Relaxed structures from a DFT study of Sn on Ir's site at the coherent twin boundary on (111) in Ir (Fm-3m)

They can include metastable forms and reference structures, such as a clean host or a free molecule. Learned potentials proposed many of the starting structures, and made any amorphous part.

A guest at one site (Ir191Sn), relaxed in r2SCAN:
192
Lattice="8.1569 -4.7094 0 0 9.4187 0 0 0 35.5277" pbc="T T T"
Ir 5.438 -3.14 2.205
Ir 1.359 -0.784 2.204
Ir 4.079 -0.784 2.204
Ir 6.799 -0.786 2.213
Ir 0.001 1.569 2.204
Ir 2.719 1.57 2.212
Ir 5.437 1.569 2.204
Ir 1.36 3.924 2.204
Ir 4.077 3.924 2.204
Ir 6.795 3.923 2.213
Ir 0 6.279 2.205
Ir 2.719 6.282 2.213
Ir 6.8 -3.92 4.431
Ir 5.433 -1.57 4.431
Ir 8.145 -1.563 4.413
Ir 1.359 0.785 4.432
Ir 4.079 0.785 4.432
Ir 6.795 0.789 4.431
Ir 2.719 3.14 4.432
Ir 5.45 3.146 4.413
Ir 1.357 5.49 4.431
Ir 4.081 5.49 4.431
Ir 0.005 7.849 4.431
Ir 2.719 7.835 4.413
Ir 6.796 -2.353 6.639
Ir 0.003 0.002 6.645
Ir 2.719 -0.022 6.618
Ir 5.434 0.002 6.645
Ir 8.155 0 6.639
Ir 1.34 2.366 6.618
Ir 4.098 2.366 6.618
Ir 6.799 2.356 6.639
Ir 2.719 4.705 6.645
Ir 5.44 4.71 6.639
Ir 1.36 7.062 6.639
Ir 4.078 7.062 6.639
Ir 5.438 -3.14 8.878
Ir 8.116 -3.148 8.878
Ir 4.106 -0.816 8.878
Ir 6.803 -0.788 8.878
Sn 2.719 1.57 8.878
Ir 5.479 1.561 8.878
Ir 6.792 3.921 8.878
Ir 1.346 3.964 8.878
Ir 4.092 3.964 8.878
Ir 0 6.279 8.878
Ir 2.719 6.285 8.878
Ir 1.332 8.603 8.878
Ir 6.796 -2.353 11.118
Ir 0.003 0.002 11.112
Ir 2.719 -0.022 11.138
Ir 5.434 0.002 11.112
Ir 8.155 0 11.118
Ir 1.34 2.366 11.138
Ir 4.098 2.366 11.138
Ir 6.799 2.356 11.118
Ir 2.719 4.705 11.112
Ir 5.44 4.71 11.118
Ir 1.36 7.062 11.118
Ir 4.078 7.062 11.118
Ir 6.8 -3.92 13.326
Ir 5.433 -1.57 13.326
Ir 8.145 -1.563 13.344
Ir 1.359 0.785 13.325
Ir 4.079 0.785 13.325
Ir 6.795 0.789 13.326
Ir 2.719 3.14 13.325
Ir 5.45 3.146 13.344
Ir 1.357 5.49 13.326
Ir 4.081 5.49 13.326
Ir 0.005 7.849 13.326
Ir 2.719 7.835 13.344
Ir 6.799 -0.786 15.544
Ir 2.719 1.57 15.545
Ir 6.795 3.923 15.544
Ir 2.719 6.282 15.544
Ir 5.438 -3.14 15.552
Ir 1.359 -0.784 15.553
Ir 4.079 -0.784 15.553
Ir 0.001 1.569 15.553
Ir 5.437 1.569 15.553
Ir 1.36 3.924 15.553
Ir 4.077 3.924 15.553
Ir 0 6.279 15.552
Ir 6.796 -2.354 17.77
Ir 2.719 0.001 17.768
Ir 5.439 -0.001 17.766
Ir 8.156 0 17.77
Ir 1.36 2.354 17.768
Ir 4.078 2.354 17.768
Ir 6.798 2.356 17.77
Ir 2.719 4.711 17.766
Ir 5.439 4.71 17.77
Ir 8.156 4.709 17.766
Ir 1.36 7.063 17.77
Ir 4.078 7.063 17.77
Ir 6.797 -3.924 19.986
Ir 2.719 -1.569 19.987
Ir 5.438 -1.57 19.986
Ir 1.361 0.786 19.988
Ir 4.077 0.786 19.988
Ir 6.797 0.785 19.986
Ir 0 3.139 19.987
Ir 2.719 3.138 19.988
Ir 5.438 3.139 19.987
Ir 1.359 5.494 19.986
Ir 4.079 5.494 19.986
Ir 0 7.849 19.986
Ir 5.438 -3.14 22.209
Ir 1.359 -0.785 22.208
Ir 4.078 -0.785 22.208
Ir 6.797 -0.785 22.207
Ir 0 1.57 22.208
Ir 2.719 1.57 22.209
Ir 5.438 1.57 22.208
Ir 1.359 3.925 22.208
Ir 4.079 3.925 22.208
Ir 6.798 3.925 22.207
Ir 0 6.279 22.209
Ir 2.719 6.278 22.207
Ir 4.078 -2.355 24.415
Ir 6.798 -2.354 24.415
Ir -0.001 0 24.415
Ir 2.719 0 24.414
Ir 5.439 0 24.415
Ir 1.36 2.355 24.414
Ir 4.078 2.355 24.414
Ir 6.797 2.355 24.415
Ir 0 4.709 24.415
Ir 2.719 4.71 24.415
Ir 5.438 4.709 24.415
Ir 1.36 7.064 24.415
Ir 6.797 -3.924 26.642
Ir 2.719 -1.57 26.642
Ir 5.438 -1.57 26.642
Ir 1.36 0.785 26.642
Ir 4.078 0.785 26.642
Ir 6.798 0.785 26.642
Ir 0 3.139 26.642
Ir 2.719 3.139 26.642
Ir 5.438 3.139 26.642
Ir 1.359 5.494 26.642
Ir 4.079 5.494 26.642
Ir 0 7.849 26.642
Ir 4.078 -2.355 28.87
Ir 6.798 -2.354 28.87
Ir -0.001 0 28.869
Ir 2.719 0 28.87
Ir 5.439 0 28.869
Ir 1.36 2.355 28.87
Ir 4.078 2.355 28.87
Ir 6.797 2.355 28.87
Ir 0 4.709 28.87
Ir 2.719 4.71 28.869
Ir 5.438 4.709 28.87
Ir 1.36 7.064 28.87
Ir 5.438 -3.14 31.076
Ir 1.359 -0.785 31.076
Ir 4.078 -0.785 31.076
Ir 6.797 -0.785 31.078
Ir 0 1.57 31.076
Ir 2.719 1.57 31.075
Ir 5.438 1.57 31.076
Ir 1.359 3.925 31.076
Ir 4.079 3.925 31.076
Ir 6.798 3.925 31.078
Ir 0 6.279 31.076
Ir 2.719 6.278 31.078
Ir 6.797 -3.924 33.299
Ir 2.719 -1.569 33.298
Ir 5.438 -1.57 33.299
Ir 1.361 0.786 33.297
Ir 4.077 0.786 33.297
Ir 6.797 0.785 33.299
Ir 0 3.139 33.298
Ir 2.719 3.138 33.297
Ir 5.438 3.139 33.298
Ir 1.359 5.494 33.299
Ir 4.079 5.494 33.299
Ir 0 7.849 33.299
Ir 6.796 -2.354 35.515
Ir 2.719 0.001 35.517
Ir 5.439 -0.001 35.519
Ir 8.156 0 35.515
Ir 1.36 2.354 35.517
Ir 4.078 2.354 35.517
Ir 6.798 2.356 35.515
Ir 2.719 4.711 35.519
Ir 5.439 4.71 35.515
Ir 8.156 4.709 35.519
Ir 1.36 7.063 35.515
Ir 4.078 7.063 35.515

A guest at one site (Ir191Sn), relaxed in r2SCAN:
192
Lattice="8.1569 -4.7094 0 0 9.4187 0 0 0 35.5277" pbc="T T T"
Ir 5.429 -3.135 2.191
Ir 1.36 -0.785 2.204
Ir 4.076 -0.781 2.209
Ir 6.795 -0.789 2.209
Ir 0 1.57 2.204
Ir 2.728 1.575 2.191
Ir 5.442 1.57 2.209
Ir 1.361 3.92 2.209
Ir 4.081 3.928 2.209
Ir 6.797 3.924 2.204
Ir 0 6.269 2.191
Ir 2.714 6.28 2.209
Ir 6.776 -3.912 4.397
Ir 2.715 -1.567 4.438
Ir 5.434 -1.568 4.432
Ir 1.381 0.797 4.397
Ir 4.082 0.788 4.432
Ir 6.798 0.781 4.432
Ir 0 3.135 4.438
Ir 2.723 3.141 4.432
Ir 5.442 3.142 4.438
Ir 1.359 5.49 4.432
Ir 4.075 5.497 4.432
Ir 0 7.824 4.397
Ir 4.079 -2.355 6.649
Ir 6.781 -2.328 6.648
Ir 2.751 0.001 6.648
Ir 5.438 0 6.645
Ir 6.782 2.327 6.648
Ir 1.376 2.382 6.648
Ir 4.078 2.354 6.649
Ir 0 4.71 6.649
Ir 2.719 4.709 6.645
Ir 5.406 4.71 6.648
Ir 1.375 7.036 6.648
Sn 0 0 6.669
Ir 5.444 -3.143 8.884
Ir 1.391 -0.803 8.92
Ir 4.081 -0.783 8.885
Ir 6.795 -0.784 8.885
Ir 0 1.606 8.92
Ir 2.713 1.566 8.884
Ir 5.438 1.567 8.885
Ir 1.362 3.926 8.885
Ir 4.076 3.926 8.885
Ir 6.766 3.906 8.92
Ir 0 6.286 8.884
Ir 2.719 6.276 8.885
Ir 4.079 -2.355 11.12
Ir 6.791 -2.354 11.124
Ir 0 0 11.105
Ir 2.723 0.005 11.124
Ir 5.438 0 11.118
Ir 6.799 2.349 11.124
Ir 1.366 2.356 11.124
Ir 4.078 2.355 11.12
Ir 0 4.71 11.12
Ir 2.719 4.709 11.118
Ir 5.434 4.714 11.124
Ir 1.357 7.058 11.124
Ir 6.798 -3.925 13.325
Ir 2.72 -1.571 13.328
Ir 5.438 -1.569 13.327
Ir 1.359 0.784 13.325
Ir 4.079 0.785 13.327
Ir 6.797 0.784 13.327
Ir 0 3.141 13.328
Ir 2.719 3.14 13.327
Ir 5.437 3.139 13.328
Ir 1.36 5.494 13.327
Ir 4.078 5.494 13.327
Ir 0 7.85 13.325
Ir 5.437 -3.139 15.549
Ir 1.359 -0.785 15.547
Ir 4.079 -0.784 15.549
Ir 6.797 -0.785 15.549
Ir 0 1.57 15.547
Ir 2.719 1.57 15.549
Ir 5.438 1.569 15.549
Ir 1.36 3.924 15.549
Ir 4.078 3.925 15.549
Ir 6.798 3.925 15.547
Ir 0 6.279 15.549
Ir 2.718 6.279 15.549
Ir 4.079 -2.355 17.766
Ir 6.798 -2.355 17.767
Ir 0 0 17.767
Ir 2.718 0 17.767
Ir 5.438 0 17.766
Ir 1.359 2.354 17.767
Ir 4.078 2.354 17.766
Ir 6.798 2.355 17.767
Ir 0 4.71 17.766
Ir 2.719 4.709 17.766
Ir 5.439 4.71 17.767
Ir 1.359 7.064 17.767
Ir 6.797 -3.924 19.985
Ir 2.719 -1.57 19.985
Ir 5.438 -1.569 19.985
Ir 1.36 0.785 19.985
Ir 4.079 0.785 19.985
Ir 6.797 0.785 19.985
Ir 0 3.14 19.985
Ir 2.719 3.14 19.985
Ir 5.438 3.139 19.985
Ir 1.36 5.494 19.985
Ir 4.078 5.494 19.985
Ir 0 7.849 19.985
Ir 5.438 -3.14 22.206
Ir 1.359 -0.785 22.207
Ir 4.079 -0.785 22.206
Ir 6.797 -0.785 22.206
Ir 0 1.569 22.207
Ir 2.719 1.57 22.206
Ir 5.438 1.57 22.206
Ir 1.359 3.925 22.206
Ir 4.078 3.924 22.206
Ir 6.798 3.925 22.207
Ir 0 6.279 22.206
Ir 2.719 6.279 22.206
Ir 4.078 -2.355 24.413
Ir 6.797 -2.354 24.413
Ir 0 0 24.413
Ir 2.719 0 24.413
Ir 5.438 0 24.413
Ir 1.36 2.355 24.413
Ir 4.078 2.355 24.413
Ir 6.797 2.354 24.413
Ir 0 4.709 24.413
Ir 2.719 4.709 24.413
Ir 5.438 4.709 24.413
Ir 1.36 7.064 24.413
Ir 6.798 -3.925 26.641
Ir 2.719 -1.57 26.64
Ir 5.438 -1.57 26.64
Ir 1.359 0.785 26.641
Ir 4.078 0.785 26.64
Ir 6.798 0.785 26.64
Ir 0 3.14 26.64
Ir 2.719 3.139 26.64
Ir 5.438 3.139 26.64
Ir 1.359 5.494 26.64
Ir 4.079 5.494 26.64
Ir 0 7.849 26.641
Ir 4.078 -2.354 28.869
Ir 6.797 -2.354 28.867
Ir 0 0 28.868
Ir 2.719 0 28.867
Ir 5.438 0 28.867
Ir 1.36 2.355 28.867
Ir 4.079 2.355 28.869
Ir 6.797 2.354 28.867
Ir 0 4.709 28.869
Ir 2.719 4.709 28.867
Ir 5.437 4.709 28.867
Ir 1.36 7.064 28.867
Ir 5.438 -3.14 31.074
Ir 1.358 -0.784 31.072
Ir 4.078 -0.785 31.076
Ir 6.797 -0.785 31.076
Ir 0 1.568 31.072
Ir 2.719 1.57 31.074
Ir 5.438 1.57 31.076
Ir 1.36 3.924 31.076
Ir 4.079 3.925 31.076
Ir 6.799 3.925 31.072
Ir 0 6.279 31.074
Ir 2.719 6.279 31.076
Ir 6.798 -3.925 33.296
Ir 2.72 -1.57 33.298
Ir 5.437 -1.57 33.295
Ir 1.359 0.785 33.296
Ir 4.079 0.786 33.295
Ir 6.798 0.784 33.295
Ir 0 3.14 33.298
Ir 2.72 3.14 33.295
Ir 5.437 3.139 33.298
Ir 1.359 5.493 33.295
Ir 4.078 5.495 33.295
Ir 0 7.849 33.296
Ir 4.081 -2.356 35.522
Ir 6.798 -2.354 35.51
Ir 0 0 35.517
Ir 2.719 -0.001 35.51
Ir 5.438 0 35.514
Ir 1.359 2.355 35.51
Ir 4.076 2.353 35.522
Ir 6.796 2.355 35.51
Ir 0 4.712 35.522
Ir 2.719 4.709 35.514
Ir 5.438 4.708 35.51
Ir 1.36 7.064 35.51

A guest at one site (Ir191Sn), relaxed in r2SCAN:
192
Lattice="8.1569 -4.7094 0 0 9.4187 0 0 0 35.5277" pbc="T T T"
Ir 5.435 -3.137 2.21
Ir 8.135 -3.127 2.172
Ir 4.075 -0.783 2.214
Ir 6.794 -0.784 2.21
Ir 2.74 1.582 2.172
Ir 5.44 1.572 2.21
Ir 1.359 3.921 2.214
Ir 4.082 3.925 2.21
Ir 6.801 3.926 2.214
Ir 0.001 6.276 2.21
Ir 2.718 6.276 2.21
Ir 1.359 8.609 2.172
Ir 5.437 -1.569 4.441
Ir 8.14 -1.542 4.44
Sn 1.359 0.785 4.43
Ir 4.111 0.785 4.44
Ir 6.797 0.785 4.441
Ir 5.439 3.14 4.441
Ir 8.141 3.111 4.44
Ir 2.736 3.168 4.44
Ir 1.359 5.493 4.441
Ir 4.078 5.494 4.441
Ir 6.765 5.495 4.44
Ir 2.735 7.82 4.44
Ir 4.082 -2.356 6.655
Ir 6.801 -2.357 6.65
Ir 2.735 -0.009 6.692
Ir 5.441 -0.003 6.655
Ir 1.359 2.373 6.692
Ir 4.075 2.353 6.65
Ir 6.794 2.353 6.655
Ir 0.001 4.713 6.655
Ir 2.718 4.713 6.655
Ir 5.435 4.707 6.655
Ir 8.141 4.7 6.692
Ir 1.359 7.068 6.65
Ir 8.154 -3.138 8.893
Ir 4.084 -0.788 8.906
Ir 6.802 -0.784 8.884
Ir 2.722 1.572 8.893
Ir 5.436 1.565 8.884
Ir 8.154 1.574 8.884
Ir 1.359 3.931 8.906
Ir 4.073 3.925 8.884
Ir 6.792 3.921 8.906
Ir 2.722 6.283 8.884
Ir 5.44 6.275 8.884
Ir 1.359 8.63 8.893
Ir 4.081 -2.355 11.118
Ir 6.797 -2.355 11.118
Ir 0 0 11.119
Ir 2.719 0 11.119
Ir 5.439 -0.002 11.118
Ir 1.359 2.355 11.119
Ir 4.078 2.355 11.118
Ir 6.795 2.355 11.118
Ir 0.001 4.712 11.118
Ir 2.718 4.712 11.118
Ir 5.437 4.707 11.118
Ir 1.359 7.064 11.118
Ir 6.797 -3.924 13.326
Ir 2.719 -1.57 13.326
Ir 5.438 -1.57 13.326
Ir 1.359 0.785 13.325
Ir 4.079 0.785 13.326
Ir 6.797 0.785 13.322
Ir -0.001 3.14 13.326
Ir 2.72 3.14 13.326
Ir 5.438 3.14 13.326
Ir 1.359 5.494 13.326
Ir 4.078 5.494 13.322
Ir 0 7.848 13.326
Ir 5.439 -3.139 15.547
Ir 1.359 -0.785 15.546
Ir 4.079 -0.785 15.547
Ir 6.797 -0.786 15.547
Ir 0 1.57 15.546
Ir 2.719 1.57 15.546
Ir 5.437 1.57 15.547
Ir 1.359 3.925 15.547
Ir 4.078 3.924 15.547
Ir 6.797 3.924 15.547
Ir 0.001 6.28 15.547
Ir 2.718 6.28 15.547
Ir 4.079 -2.355 17.764
Ir 6.797 -2.355 17.765
Ir 0 0 17.764
Ir 2.719 0 17.764
Ir 5.438 0 17.764
Ir 1.359 2.355 17.764
Ir 4.079 2.355 17.765
Ir 6.797 2.355 17.764
Ir 0 4.71 17.764
Ir 2.719 4.71 17.764
Ir 5.438 4.709 17.764
Ir 1.359 7.064 17.765
Ir 6.798 -3.924 19.983
Ir 2.719 -1.57 19.983
Ir 5.438 -1.57 19.983
Ir 1.359 0.785 19.984
Ir 4.078 0.785 19.983
Ir 6.797 0.785 19.983
Ir 0 3.139 19.983
Ir 2.719 3.139 19.983
Ir 5.438 3.14 19.983
Ir 1.359 5.494 19.983
Ir 4.078 5.494 19.983
Ir 0 7.849 19.983
Ir 5.438 -3.14 22.204
Ir 1.359 -0.785 22.204
Ir 4.079 -0.785 22.204
Ir 6.797 -0.785 22.204
Ir 0 1.57 22.204
Ir 2.719 1.57 22.204
Ir 5.438 1.57 22.204
Ir 1.359 3.925 22.204
Ir 4.078 3.924 22.204
Ir 6.797 3.924 22.204
Ir 0 6.279 22.204
Ir 2.719 6.279 22.204
Ir 4.078 -2.355 24.411
Ir 6.797 -2.354 24.411
Ir 0 0 24.411
Ir 2.719 0 24.411
Ir 5.438 0 24.411
Ir 1.359 2.354 24.411
Ir 4.079 2.355 24.411
Ir 6.797 2.355 24.411
Ir 0 4.709 24.411
Ir 2.719 4.709 24.411
Ir 5.438 4.709 24.411
Ir 1.359 7.064 24.411
Ir 6.797 -3.924 26.638
Ir 2.719 -1.57 26.638
Ir 5.438 -1.57 26.64
Ir 1.359 0.785 26.638
Ir 4.079 0.785 26.638
Ir 6.797 0.785 26.637
Ir 0 3.14 26.638
Ir 2.719 3.14 26.638
Ir 5.438 3.14 26.64
Ir 1.359 5.494 26.64
Ir 4.078 5.494 26.637
Ir 0 7.849 26.638
Ir 4.078 -2.354 28.866
Ir 6.798 -2.355 28.865
Ir 0.001 0.001 28.864
Ir 2.718 0.001 28.864
Ir 5.438 0 28.866
Ir 1.359 2.354 28.864
Ir 4.078 2.355 28.865
Ir 6.797 2.355 28.866
Ir 0 4.709 28.866
Ir 2.719 4.709 28.866
Ir 5.438 4.709 28.866
Ir 1.359 7.064 28.865
Ir 5.437 -3.138 31.072
Ir 1.359 -0.785 31.072
Ir 4.079 -0.785 31.074
Ir 6.796 -0.785 31.072
Ir 0 1.57 31.072
Ir 2.719 1.57 31.072
Ir 5.439 1.571 31.072
Ir 1.359 3.925 31.074
Ir 4.08 3.925 31.072
Ir 6.797 3.924 31.074
Ir 0 6.278 31.072
Ir 2.718 6.278 31.072
Ir 6.797 -3.925 33.29
Ir 2.72 -1.57 33.29
Ir 5.44 -1.571 33.301
Ir 1.359 0.785 33.297
Ir 4.079 0.784 33.29
Ir 6.797 0.785 33.295
Ir 0 3.14 33.29
Ir 2.718 3.14 33.29
Ir 5.436 3.139 33.301
Ir 1.359 5.496 33.301
Ir 4.078 5.494 33.295
Ir -0.001 7.849 33.29
Ir 6.788 -2.349 35.498
Ir 2.72 -0.001 35.511
Ir 5.436 0.004 35.517
Ir 8.155 -0.004 35.517
Ir 1.359 2.356 35.511
Ir 4.088 2.36 35.498
Ir 6.802 2.355 35.517
Ir 2.721 4.706 35.517
Ir 5.44 4.713 35.517
Ir 8.156 4.709 35.511
Ir 1.359 7.053 35.498
Ir 4.074 7.064 35.517

A guest at one site (Ir191Sn), relaxed in r2SCAN:
192
Lattice="8.1569 -4.7094 0 0 9.4187 0 0 0 35.5277" pbc="T T T"
Ir 5.438 -3.14 2.217
Ir 8.123 -3.14 2.217
Ir 4.096 -0.814 2.217
Ir 6.798 -0.785 2.217
Sn 2.719 1.57 2.217
Ir 5.472 1.569 2.217
Ir 6.797 3.924 2.217
Ir 1.343 3.954 2.217
Ir 4.095 3.954 2.217
Ir 0 6.279 2.217
Ir 2.719 6.279 2.217
Ir 1.342 8.605 2.217
Ir 2.719 -1.566 4.442
Ir 5.441 -1.57 4.448
Ir 6.799 0.782 4.448
Ir 0.004 3.137 4.442
Ir 5.434 3.137 4.442
Ir 8.154 3.139 4.448
Ir 1.361 5.497 4.448
Ir 4.077 5.497 4.448
Ir 6.795 5.492 4.448
Ir 1.338 0.773 4.484
Ir 4.1 0.773 4.484
Ir 2.719 3.164 4.484
Ir 4.08 -2.351 6.656
Ir 6.8 -2.358 6.656
Ir 2.719 -0.001 6.663
Ir 5.449 -0.006 6.675
Ir 1.359 2.355 6.663
Ir 4.079 2.355 6.663
Ir 6.795 2.351 6.656
Ir 0.004 4.709 6.656
Ir 2.719 4.722 6.675
Ir 5.434 4.709 6.656
Ir 8.146 4.703 6.675
Ir 1.357 7.068 6.656
Ir 5.438 -3.14 8.887
Ir 1.359 -0.785 8.892
Ir 4.079 -0.785 8.892
Ir 6.794 -0.783 8.881
Ir 0 1.57 8.892
Ir 2.719 1.57 8.885
Ir 5.438 1.57 8.892
Ir 1.359 3.925 8.892
Ir 4.079 3.925 8.892
Ir 6.8 3.926 8.881
Ir 0 6.279 8.887
Ir 2.719 6.276 8.881
Ir 6.797 -2.353 11.114
Ir 0 0 11.118
Ir 2.719 0 11.115
Ir 5.438 0 11.118
Ir 8.155 0 11.114
Ir 1.359 2.355 11.115
Ir 4.079 2.355 11.115
Ir 6.798 2.356 11.114
Ir 2.719 4.71 11.118
Ir 5.44 4.709 11.114
Ir 1.361 7.063 11.114
Ir 4.077 7.063 11.114
Ir 6.797 -3.925 13.323
Ir 2.719 -1.57 13.322
Ir 5.438 -1.57 13.323
Ir 1.359 0.785 13.323
Ir 4.079 0.785 13.323
Ir 6.798 0.785 13.323
Ir 0 3.14 13.322
Ir 2.719 3.14 13.323
Ir 5.438 3.14 13.322
Ir 1.36 5.495 13.323
Ir 4.078 5.495 13.323
Ir 0 7.849 13.323
Ir 5.438 -3.14 15.545
Ir 1.36 -0.785 15.544
Ir 4.078 -0.785 15.544
Ir 6.797 -0.785 15.543
Ir 0 1.57 15.544
Ir 2.719 1.57 15.543
Ir 5.438 1.57 15.544
Ir 1.359 3.924 15.544
Ir 4.079 3.924 15.544
Ir 6.798 3.925 15.543
Ir 0 6.279 15.545
Ir 2.719 6.279 15.543
Ir 4.078 -2.354 17.762
Ir 6.798 -2.354 17.762
Ir 0 0 17.763
Ir 2.719 0 17.763
Ir 5.438 0 17.763
Ir 1.36 2.355 17.763
Ir 4.078 2.355 17.763
Ir 6.797 2.355 17.762
Ir 0 4.709 17.762
Ir 2.719 4.709 17.763
Ir 5.438 4.709 17.762
Ir 1.36 7.064 17.762
Ir 6.797 -3.925 19.981
Ir 2.719 -1.57 19.981
Ir 5.438 -1.57 19.981
Ir 1.359 0.785 19.981
Ir 4.079 0.785 19.981
Ir 6.797 0.784 19.981
Ir 0 3.14 19.981
Ir 2.719 3.14 19.981
Ir 5.438 3.14 19.981
Ir 1.36 5.495 19.981
Ir 4.078 5.495 19.981
Ir 0 7.849 19.981
Ir 5.438 -3.14 22.202
Ir 1.36 -0.785 22.202
Ir 4.078 -0.785 22.202
Ir 6.797 -0.785 22.202
Ir 0 1.57 22.202
Ir 2.719 1.57 22.201
Ir 5.438 1.57 22.202
Ir 1.359 3.924 22.202
Ir 4.079 3.924 22.202
Ir 6.797 3.924 22.202
Ir 0 6.279 22.202
Ir 2.719 6.279 22.202
Ir 4.078 -2.355 24.409
Ir 6.797 -2.355 24.409
Ir 0 0 24.409
Ir 2.719 0 24.408
Ir 5.438 0 24.409
Ir 1.36 2.355 24.408
Ir 4.078 2.355 24.408
Ir 6.797 2.355 24.409
Ir 0 4.709 24.409
Ir 2.719 4.71 24.409
Ir 5.438 4.709 24.409
Ir 1.359 7.064 24.409
Ir 6.797 -3.924 26.637
Ir 2.719 -1.569 26.636
Ir 5.438 -1.57 26.637
Ir 1.36 0.785 26.634
Ir 4.078 0.785 26.634
Ir 6.797 0.785 26.637
Ir 0.001 3.139 26.636
Ir 2.719 3.139 26.634
Ir 5.437 3.139 26.636
Ir 1.359 5.494 26.637
Ir 4.079 5.494 26.637
Ir 0 7.849 26.637
Ir 6.797 -2.354 28.863
Ir 2.719 0.001 28.863
Ir 5.439 -0.001 28.866
Ir 8.156 0 28.863
Ir 1.36 2.354 28.863
Ir 4.078 2.354 28.863
Ir 6.798 2.356 28.863
Ir 2.719 4.711 28.866
Ir 5.439 4.71 28.863
Ir 8.155 4.709 28.866
Ir 1.36 7.063 28.863
Ir 4.078 7.063 28.863
Ir 5.438 -3.14 31.071
Ir 1.359 -0.785 31.067
Ir 4.079 -0.785 31.067
Ir 6.8 -0.786 31.078
Ir 0 1.569 31.067
Ir 2.719 1.57 31.073
Ir 5.438 1.569 31.067
Ir 1.36 3.925 31.067
Ir 4.078 3.925 31.067
Ir 6.795 3.923 31.078
Ir 0 6.279 31.071
Ir 2.719 6.282 31.078
Ir 6.8 -3.92 33.297
Ir 5.433 -1.57 33.297
Ir 8.148 -1.564 33.278
Ir 1.359 0.784 33.291
Ir 4.079 0.784 33.291
Ir 6.795 0.789 33.297
Ir 2.719 3.14 33.291
Ir 5.447 3.145 33.278
Ir 1.357 5.49 33.297
Ir 4.081 5.49 33.297
Ir 0.005 7.849 33.297
Ir 2.719 7.838 33.278
Ir 6.795 -2.352 35.517
Ir 0.004 0.002 35.522
Ir 2.719 -0.024 35.481
Ir 5.434 0.002 35.522
Ir 8.153 0.001 35.517
Ir 1.339 2.367 35.481
Ir 4.099 2.367 35.481
Ir 6.8 2.357 35.517
Ir 2.719 4.705 35.522
Ir 5.442 4.71 35.517
Ir 1.36 7.06 35.517
Ir 4.077 7.06 35.517
